Relaxed surfaces of GaZnAs3 (Pnn2)

Miller indices refer to the conventional cell with roughly a = 15.4 Å, b = 5.5 Å, c = 5.5 Å. A slab's termination, or an adsorbate's site, needn't be the most stable one. Unless it was free, the lattice is the bulk crystal's, which may come from another functional.

A (100) slab (12 As, 4 Ga and 4 Zn atoms), relaxed in r2SCAN:
20
Lattice="5.4498 0 0 0 5.5213 0 0 0 27.4067" pbc="T T F"
As 2.543 0.358 6.931
Zn 0.767 1.984 7.417
As 1.296 4.222 8.239
As 4.071 1.479 8.488
Ga 2.656 3.001 9.844
Ga 5.412 5.444 9.851
As 1.272 1.485 11.245
As 4.077 4.17 11.396
As 3.02 0.463 12.626
Zn 4.858 2.235 12.719
Zn 2.134 4.996 14.687
As 0.295 3.224 14.78
As 1.352 1.409 16.01
As 3.997 4.246 16.162
Ga 5.381 0.24 17.563
Ga 2.687 2.684 17.556
As 1.346 4.24 18.919
As 4.021 1.461 19.168
Zn 3.491 4.745 19.99
As 5.268 3.119 20.476

A (011) slab (36 As, 12 Ga and 12 Zn atoms), relaxed in r2SCAN with the first 20 atoms held:
60
Lattice="7.7579 0 0 0 15.4338 0 0 0 24.5467" pbc="T T F"
Zn 2.059 2.875 10.849
Zn 5.938 4.842 10.849
Zn 5.162 10.592 11.635
Zn 1.283 12.559 11.635
As 0.221 1.395 11.652
As 3.977 1.548 11.664
As 0.098 6.169 11.664
As 4.1 6.322 11.652
As 2.6 10.491 11.698
As 6.479 12.66 11.698
As 6.018 2.774 12.165
As 2.139 4.943 12.165
Ga 3.965 0 13.506
Ga 0.086 7.717 13.506
As 6.002 9.265 13.543
As 2.123 13.885 13.543
Ga 0.28 0 13.698
Ga 4.159 7.717 13.698
As 2.112 9.112 13.666
As 5.991 14.039 13.666
As 0.376 1.391 7.488
As 4.255 6.326 7.488
As 3.971 1.331 7.643
As 0.092 6.386 7.643
As 6.424 10.388 7.838
As 2.545 12.762 7.838
Zn 6.045 2.582 7.853
Zn 2.166 5.134 7.853
Zn 0.987 10.99 8.291
Zn 4.866 12.16 8.291
As 2.159 2.777 8.412
As 6.038 4.94 8.412
Ga 0.109 0.067 9.501
Ga 3.988 7.65 9.501
Ga 4.138 0.072 9.739
Ga 0.259 7.645 9.739
As 2.118 9.226 9.655
As 5.997 13.925 9.655
As 6.009 9.108 9.805
As 2.13 14.043 9.805
Zn 5.978 2.929 14.711
Zn 2.099 4.788 14.711
As 4.096 1.47 15.488
As 0.217 6.247 15.488
As 0.1 1.518 15.602
As 3.979 6.199 15.602
Zn 1.411 10.472 15.65
As 6.551 10.539 15.581
As 2.672 12.612 15.581
Zn 5.29 12.678 15.65
As 2.132 2.747 16.064
As 6.011 4.97 16.064
Ga 3.921 8.222 16.96
Ga 0.042 14.928 16.96
Ga 0.244 8.061 17.099
Ga 4.123 15.09 17.099
As 5.992 9.301 17.625
As 2.113 13.85 17.625
As 2.063 9.402 17.812
As 5.942 13.748 17.812
